Relaxed point defects in InGaSb2 (I-42d)

Each is one defect in a periodic cell, named by the atoms that it adds and removes. Nearby atoms may have rearranged, and its site needn't be the most stable one. Unless it was free, the lattice is the bulk crystal's, which may come from another functional.

One interstitial In atom (Ga12In13Sb24, charge +3), relaxed in r2SCAN:
49
Lattice="3.1765 -9.5295 -6.3103 3.1765 9.5295 -6.3103 9.5295 -3.1765 6.3103" pbc="T T T"
In 6.438 -3.262 -9.282
Sb 7.976 -1.397 -7.872
Sb 4.816 1.451 -7.857
Sb 4.688 -4.913 -7.85
Ga 6.304 -6.307 -6.283
In 9.471 -3.197 -6.273
Ga 6.375 -0.01 -6.281
Ga 12.643 0.046 -6.323
In 9.471 3.202 -6.323
Ga 6.382 6.337 -6.291
In 3.167 3.044 -6.229
In 3.282 6.263 -6.184
Sb 11.354 -1.702 -4.78
Sb 4.945 -1.648 -4.765
Sb 4.902 -7.933 -4.732
Sb 7.782 -4.792 -4.697
Sb 14.171 -4.754 -4.739
Sb 7.89 1.507 -4.705
Sb 5.037 4.612 -4.59
In 3.349 0.084 -3.288
Ga 6.355 -9.507 -3.171
In 3.148 -6.362 -3.195
In 9.532 -0.255 -3.227
In 9.512 -6.382 -3.147
Ga 6.345 -3.211 -3.135
Ga 12.677 -3.153 -3.006
Ga 6.529 2.97 -2.995
Sb 1.567 -1.614 -1.694
Sb 11.021 -10.909 -1.611
Sb 7.88 -8.054 -1.569
Sb 4.7 -4.638 -1.611
Sb 11.073 -4.644 -1.559
Sb 11.013 1.692 -1.636
Sb 7.926 4.668 -1.559
Sb 7.887 -1.758 -1.54
Sb 4.729 1.742 -1.51
In 12.665 -12.549 -0.062
In 12.647 -6.345 0.024
Ga 9.482 -3.189 -0.003
In 6.332 0.009 0.019
Ga 9.435 3.183 0.006
Sb 8.02 -4.754 1.549
Sb 10.938 -7.959 1.58
Sb 4.594 -1.575 1.589
Sb 10.896 -1.638 1.629
Sb 8.066 1.572 1.601
Ga 9.468 -6.347 3.071
In 6.325 -3.166 3.134
Ga 9.502 0.005 3.169

One interstitial In atom (Ga12In13Sb24, charge +2, atomic moments summing to 0.6 μB), relaxed in r2SCAN:
49
Lattice="3.1765 -9.5295 -6.3103 3.1765 9.5295 -6.3103 9.5295 -3.1765 6.3103" pbc="T T T"
In 6.331 3.171 -9.484
In 6.383 -3.214 -9.3
Sb 7.984 -1.422 -7.857
Sb 4.789 1.437 -7.878
Sb 4.71 -4.931 -7.844
Ga 6.324 -6.344 -6.292
In 9.502 -3.208 -6.278
Ga 6.358 -0.02 -6.316
Ga 12.674 0.018 -6.319
In 9.506 3.177 -6.321
In 3.225 6.32 -6.196
Sb 4.94 -1.636 -4.764
Sb 11.288 -1.636 -4.756
Sb 4.909 -7.937 -4.709
Sb 7.782 -4.79 -4.709
Sb 14.115 -4.724 -4.656
Sb 7.813 1.554 -4.739
Sb 4.994 4.651 -4.616
In 9.446 -0.174 -3.25
In 3.322 0.097 -3.293
Ga 6.357 -9.527 -3.16
In 9.506 6.345 -3.151
In 9.513 -6.374 -3.149
Ga 6.346 -3.208 -3.146
Ga 12.62 -3.121 -3.04
Ga 6.479 3.033 -3.023
Sb 1.648 -1.632 -1.687
Sb 11.02 1.65 -1.661
Sb 11.059 -10.95 -1.591
Sb 7.912 -8.081 -1.568
Sb 4.736 -4.646 -1.592
Sb 11.071 -4.643 -1.55
Sb 7.894 -1.763 -1.547
Sb 4.753 1.725 -1.517
Sb 7.945 4.637 -1.539
In 12.692 -12.599 -0.021
In 12.669 -6.35 0.014
Ga 3.217 -3.187 0.001
Ga 9.485 -3.2 0.005
In 12.69 -0.104 0.029
In 6.343 -0.016 0.027
Ga 9.474 3.16 0.019
Sb 10.957 -7.958 1.573
Sb 8.031 -4.764 1.574
Sb 4.607 -1.592 1.605
Sb 10.913 -1.615 1.6
Sb 8.067 1.568 1.607
Ga 9.502 -6.355 3.089
Ga 9.511 -0.006 3.168

Sb in place of one Ga atom (Ga23In24Sb49, charge +2), relaxed in r2SCAN:
96
Lattice="-9.5295 -9.5295 -6.3103 9.5295 -9.5295 -6.3103 6.353 -6.353 12.6206" pbc="T T T"
Sb 1.743 -17.466 -11.082
In 0.071 -15.83 -9.52
Sb 1.698 -20.614 -8.007
Sb -4.766 -14.142 -7.897
Sb 1.6 -14.125 -7.887
In 3.232 -15.84 -6.363
Sb 0.008 -19.061 -6.308
In -3.215 -15.835 -6.253
Ga -6.351 -12.696 -6.316
Ga 0.008 -12.686 -6.312
Ga 6.35 -12.717 -6.334
In 3.185 -9.538 -6.308
Sb 7.801 -11.12 -4.771
Sb 4.946 -20.647 -4.739
Sb -1.439 -14.268 -4.734
Sb 4.923 -14.285 -4.724
Sb -4.899 -11.121 -4.74
Sb 1.448 -11.113 -4.729
Sb -1.433 -7.939 -4.737
Sb 4.909 -7.936 -4.729
Sb 1.558 -17.374 -4.612
Ga 6.354 -15.899 -3.164
In 9.472 -12.764 -3.212
In 3.168 -12.713 -3.165
Ga 6.312 -9.601 -3.198
Ga -6.3 -9.463 -3.202
Ga 0.006 -9.524 -3.157
In -3.156 -6.339 -3.172
In 3.241 -19.131 -3.096
Ga -0.058 -15.836 -3.105
In -3.172 -12.689 -3.141
In 3.174 -6.357 -3.147
Sb 7.845 -7.979 -1.696
Sb 4.776 -23.677 -1.585
Sb 4.777 -17.322 -1.569
Sb 7.943 -14.466 -1.576
Sb 1.598 -14.437 -1.568
Sb -1.573 -10.968 -1.58
Sb 4.746 -10.98 -1.574
Sb -4.733 -8.078 -1.584
Sb 1.587 -8.084 -1.58
Sb -1.577 -4.619 -1.584
Sb -1.584 -17.324 -1.54
Ga 3.2 -22.256 0.01
In 0.006 -19.061 0.032
In 6.369 -19.063 0.003
Ga -3.179 -15.868 0.024
Ga 3.179 -15.893 0.004
Ga 9.537 -15.905 -0.001
In 6.308 -12.758 -0.048
In -0.001 -12.702 0.008
Ga -3.151 -9.523 -0.005
Ga 3.158 -9.532 -0.002
In -0.001 -6.353 -0.003
In -6.302 -12.755 0.061
Sb 4.617 -20.64 1.572
Sb 1.742 -17.469 1.585
Sb 8.088 -17.47 1.58
Sb -1.721 -14.292 1.583
Sb 4.616 -14.309 1.591
Sb 10.981 -14.323 1.577
Sb 1.735 -11.119 1.579
Sb -1.722 -7.94 1.577
Sb 4.597 -7.94 1.575
Sb 1.748 -4.767 1.563
Sb 7.981 -11.214 1.697
Ga 9.547 -19.049 3.145
Ga 3.187 -19.055 3.161
In 0.011 -15.878 3.16
In 6.36 -15.892 3.16
In 12.725 -15.895 3.167
Ga 9.595 -12.758 3.202
Ga -3.153 -12.71 3.164
Ga 3.179 -12.703 3.153
In 0.007 -9.528 3.154
In 6.297 -9.465 3.219
Ga 3.17 -6.345 3.166
Sb 4.765 -17.613 4.735
Sb 11.12 -17.612 4.729
Sb 7.938 -14.154 4.74
Sb 1.598 -14.145 4.729
Sb -1.58 -11.253 4.728
Sb 4.76 -11.272 4.743
Sb 1.596 -7.8 4.729
Sb 4.779 -4.915 4.723
Sb 11.122 -11.269 4.767
In -3.164 -15.886 6.284
In 3.185 -15.87 6.309
Ga 0.02 -12.685 6.293
Ga 6.363 -12.7 6.317
In 3.18 -9.523 6.318
Sb 1.451 -11.115 7.885
Sb 7.8 -11.121 7.895
Sb 4.915 -7.942 7.886
Ga 6.359 -9.528 9.464
Sb 7.951 -8.088 11.031

Sb in place of one In atom (Ga24In23Sb49, charge +2), relaxed in r2SCAN:
96
Lattice="-9.5295 -9.5295 -6.3103 9.5295 -9.5295 -6.3103 6.353 -6.353 12.6206" pbc="T T T"
Sb 1.759 -17.43 -11.02
In -0.053 -15.855 -9.434
Sb 1.594 -20.502 -7.859
Sb 1.602 -14.155 -7.892
Sb -4.776 -14.126 -7.894
Ga 6.34 -12.726 -6.372
Ga 0.011 -19.048 -6.283
In -3.192 -15.859 -6.287
In 3.196 -15.871 -6.303
Ga 0 -12.712 -6.316
Sb -9.526 -9.528 -6.31
In 3.153 -9.531 -6.306
Ga -6.324 -12.717 -6.242
Sb 4.907 -20.658 -4.722
Sb 1.464 -17.457 -4.725
Sb -1.437 -14.291 -4.735
Sb 4.933 -14.269 -4.72
Sb 7.779 -11.15 -4.706
Sb -4.875 -11.111 -4.725
Sb 1.439 -11.128 -4.734
Sb -1.427 -7.935 -4.735
Sb 4.884 -7.938 -4.728
Ga 0.008 -15.876 -3.155
Ga 6.366 -15.881 -3.152
In 3.174 -12.699 -3.155
Ga 0.005 -9.531 -3.158
In -3.175 -6.376 -3.169
In 3.193 -19.049 -3.148
In -3.154 -12.713 -3.141
In 9.595 -12.732 -3.126
Ga -6.339 -9.583 -3.135
Ga 6.344 -9.468 -3.133
In 3.163 -6.344 -3.135
Sb 4.731 -23.655 -1.612
Sb -1.57 -17.333 -1.584
Sb 4.768 -17.313 -1.574
Sb 1.594 -14.436 -1.583
Sb 7.945 -14.426 -1.579
Sb -1.578 -10.97 -1.581
Sb 4.786 -10.979 -1.591
Sb -4.773 -8.085 -1.583
Sb 1.591 -8.091 -1.582
Sb -1.584 -4.646 -1.586
Sb 7.939 -8.074 -1.547
In 0.017 -19.062 -0.001
In 6.364 -19.034 -0.002
Ga 3.179 -15.866 0.003
Ga 9.547 -15.875 -0.005
In -6.333 -12.724 0.01
In 0.022 -12.692 -0.013
In 6.366 -12.698 0.01
Ga -3.175 -9.546 -0.005
Ga 3.197 -9.518 -0.013
In 0.001 -6.376 0.002
Ga 3.162 -22.219 0.063
Sb -1.724 -14.298 1.541
Sb 4.626 -20.616 1.579
Sb 1.736 -17.469 1.577
Sb 8.092 -17.452 1.572
Sb 4.63 -14.289 1.576
Sb 10.983 -14.288 1.587
Sb 1.752 -11.109 1.561
Sb 8.098 -11.116 1.586
Sb -1.746 -7.944 1.571
Sb 4.632 -7.946 1.577
Sb 1.739 -4.793 1.577
Ga 9.517 -19.066 3.132
In 12.683 -15.946 3.128
In 0.029 -15.825 3.125
Ga -3.11 -12.698 3.128
Ga 3.197 -12.688 3.14
In 0.021 -9.515 3.125
Ga 3.178 -19.037 3.168
In 6.358 -15.873 3.158
Ga 9.535 -12.711 3.166
In 6.364 -9.528 3.158
Ga 3.194 -6.371 3.162
Sb 4.776 -17.611 4.731
Sb 11.087 -17.62 4.729
Sb 1.624 -14.147 4.722
Sb 7.941 -14.137 4.74
Sb 4.773 -11.257 4.729
Sb 11.145 -11.274 4.724
Sb -1.583 -11.23 4.714
Sb 1.589 -7.796 4.727
Sb 4.771 -4.911 4.724
Ga 0.016 -12.687 6.234
In 3.204 -15.877 6.312
Ga 6.355 -12.689 6.316
In 3.156 -9.554 6.291
Ga 6.358 -6.364 6.287
Sb 1.428 -11.146 7.891
Sb 7.811 -11.101 7.896
Sb 4.901 -7.951 7.856
Ga 6.3 -9.54 9.446
Sb 7.982 -8.109 11.015

Ga in place of one Sb atom (Ga25In24Sb47, charge -2), relaxed in r2SCAN:
96
Lattice="-9.5295 -9.5295 -6.3103 9.5295 -9.5295 -6.3103 6.353 -6.353 12.6206" pbc="T T T"
In 0.153 -18.923 -12.457
Ga 1.781 -17.471 -11.043
In 0.153 -16.024 -9.622
Sb 1.613 -20.48 -7.913
Sb 1.545 -14.171 -7.918
Sb -4.763 -14.146 -7.886
In 3.174 -15.88 -6.352
Ga -6.347 -12.678 -6.32
Ga 0.014 -12.712 -6.318
Ga 6.355 -12.699 -6.301
In -3.217 -9.535 -6.314
In 3.185 -9.531 -6.302
Sb 1.443 -17.476 -4.757
Sb 7.811 -11.089 -4.777
Sb 4.908 -20.653 -4.74
Sb -1.442 -14.296 -4.737
Sb 4.897 -14.301 -4.743
Sb -4.939 -11.099 -4.701
Sb 1.438 -11.112 -4.727
Sb -1.47 -7.939 -4.734
Sb 4.922 -7.938 -4.735
Ga -6.47 -9.396 -3.27
In 3.173 -19.06 -3.167
Ga 0.006 -15.892 -3.166
Ga 6.348 -15.884 -3.158
In -3.186 -12.7 -3.176
In 3.177 -12.708 -3.156
In 9.518 -12.665 -3.16
Ga -0.009 -9.52 -3.154
Ga 6.381 -9.535 -3.151
In 3.186 -6.354 -3.158
In -3.218 -6.348 -3.146
Sb -1.587 -17.327 -1.578
Sb 4.768 -17.339 -1.576
Sb 1.582 -14.441 -1.577
Sb 7.945 -14.434 -1.594
Sb -1.592 -10.976 -1.576
Sb 4.764 -10.969 -1.582
Sb -4.783 -8.124 -1.596
Sb 1.581 -8.074 -1.576
Sb 7.964 -8.054 -1.608
Sb -1.596 -4.616 -1.589
Sb 4.79 -23.712 -1.545
Ga 3.205 -22.225 -0.003
In 6.342 -19.099 0.005
Ga -3.171 -15.873 0.006
Ga 3.175 -15.892 -0.002
Ga 9.52 -15.888 -0.002
In -0.008 -12.71 0.012
In 6.357 -12.708 -0.005
In 12.682 -12.695 -0.007
Ga -3.182 -9.515 0
Ga 3.174 -9.529 -0.001
Ga 9.519 -9.536 -0.033
In 6.365 -6.366 -0.016
In -0.004 -6.333 0.007
Sb 4.64 -20.677 1.62
Sb 1.72 -17.46 1.588
Sb 8.083 -17.488 1.573
Sb -1.735 -14.292 1.6
Sb 4.628 -14.301 1.571
Sb 10.971 -14.306 1.577
Sb 1.731 -11.116 1.582
Sb 8.085 -11.114 1.574
Sb -1.723 -7.941 1.58
Sb 4.618 -7.935 1.577
Sb 1.734 -4.742 1.576
Ga 3.182 -19.067 3.144
Ga 9.53 -19.089 3.163
In -0.004 -15.888 3.201
In 6.353 -15.902 3.155
In 12.717 -15.872 3.177
Ga -3.196 -12.7 3.185
Ga 3.173 -12.727 3.157
Ga 9.529 -12.708 3.155
In -0.017 -9.542 3.177
In 6.348 -9.533 3.157
Ga 3.17 -6.344 3.156
Sb 4.754 -17.616 4.74
Sb 11.112 -17.62 4.727
Sb 7.938 -14.158 4.731
Sb 1.568 -14.114 4.749
Sb 4.751 -11.259 4.734
Sb 11.119 -11.263 4.732
Sb 1.592 -7.801 4.735
Sb 4.764 -4.901 4.733
Sb -1.571 -11.289 4.753
Ga 6.343 -12.715 6.309
In 3.164 -9.536 6.344
In 9.533 -9.531 6.317
Ga -0.123 -12.84 6.421
Sb 1.411 -11.139 7.859
Sb 7.792 -11.127 7.883
Sb 4.914 -7.935 7.889
Ga 6.369 -9.522 9.473
Sb 7.899 -8.067 11.072

In in place of one Sb atom (Ga24In25Sb47, charge -2), relaxed in r2SCAN:
96
Lattice="-9.5295 -9.5295 -6.3103 9.5295 -9.5295 -6.3103 6.353 -6.353 12.6206" pbc="T T T"
In 0.069 -18.992 -12.536
In 1.78 -17.469 -11.042
In 0.064 -15.948 -9.548
Sb 1.611 -20.51 -7.882
Sb -4.761 -14.144 -7.887
Sb 1.546 -14.148 -7.897
In 3.162 -15.894 -6.355
Ga -6.347 -12.68 -6.32
Ga 0.022 -12.688 -6.302
Ga 6.337 -12.721 -6.3
In 3.188 -9.529 -6.301
Sb 1.442 -17.484 -4.752
Sb 7.782 -11.114 -4.776
Sb 4.913 -20.65 -4.744
Sb -1.423 -14.302 -4.74
Sb 4.878 -14.318 -4.746
Sb -4.911 -11.126 -4.701
Sb 1.443 -11.094 -4.711
Sb -1.465 -7.94 -4.735
Sb 4.926 -7.936 -4.738
In 3.177 -19.063 -3.169
Ga 0.013 -15.897 -3.164
Ga 6.345 -15.881 -3.16
In -3.162 -12.716 -3.175
In 3.178 -12.708 -3.155
In 9.524 -12.663 -3.169
Ga -6.397 -9.48 -3.186
Ga 6.377 -9.534 -3.154
In -3.215 -6.352 -3.152
In 3.19 -6.351 -3.161
Ga -0.006 -9.509 -3.143
Sb 4.767 -23.699 -1.576
Sb -1.586 -17.326 -1.579
Sb 4.769 -17.34 -1.579
Sb 1.586 -14.44 -1.579
Sb 7.947 -14.431 -1.607
Sb -1.587 -10.975 -1.573
Sb 4.766 -10.968 -1.583
Sb -4.754 -8.127 -1.57
Sb 1.586 -8.063 -1.573
Sb 7.937 -8.061 -1.58
Sb -1.598 -4.613 -1.597
Ga 3.199 -22.221 -0.006
In 0.003 -19.059 0.005
In 6.345 -19.095 0.002
Ga -3.163 -15.865 0.003
Ga 3.178 -15.891 -0.006
Ga 9.509 -15.888 -0.009
In 0.002 -12.706 0.01
In 6.366 -12.707 -0.016
In 12.683 -12.717 0.014
Ga -3.158 -9.511 0.019
Ga 3.178 -9.523 -0.004
Ga 9.519 -9.539 -0.025
In 6.352 -6.361 0.003
In -0.001 -6.319 -0.001
Sb 4.61 -20.646 1.609
Sb 8.081 -17.489 1.572
Sb 1.71 -17.445 1.587
Sb -1.73 -14.284 1.594
Sb 4.643 -14.302 1.555
Sb 10.954 -14.319 1.58
Sb 1.74 -11.111 1.576
Sb 8.082 -11.116 1.575
Sb -1.71 -7.922 1.581
Sb 4.61 -7.932 1.589
Sb 1.738 -4.739 1.575
Ga 3.168 -19.044 3.145
Ga 3.195 -12.723 3.135
Ga 9.529 -19.083 3.162
In -0.01 -15.874 3.199
In 6.353 -15.904 3.152
In 12.705 -15.878 3.165
Ga -3.19 -12.696 3.174
Ga 9.526 -12.709 3.155
In 0 -9.518 3.159
In 6.348 -9.532 3.158
Ga 3.166 -6.339 3.164
Sb 4.754 -17.611 4.744
Sb 11.112 -17.622 4.731
Sb 7.939 -14.164 4.727
Sb 1.597 -14.105 4.721
Sb -1.568 -11.253 4.717
Sb 4.754 -11.259 4.732
Sb 11.116 -11.26 4.729
Sb 1.597 -7.795 4.743
Sb 4.768 -4.899 4.733
In 3.136 -15.881 6.308
Ga -0.053 -12.752 6.338
Ga 6.344 -12.723 6.298
In 3.188 -9.516 6.346
Sb 1.437 -11.111 7.856
Sb 7.794 -11.14 7.868
Sb 4.932 -7.922 7.891
Ga 6.372 -9.539 9.454
Sb 7.904 -8.089 11.045
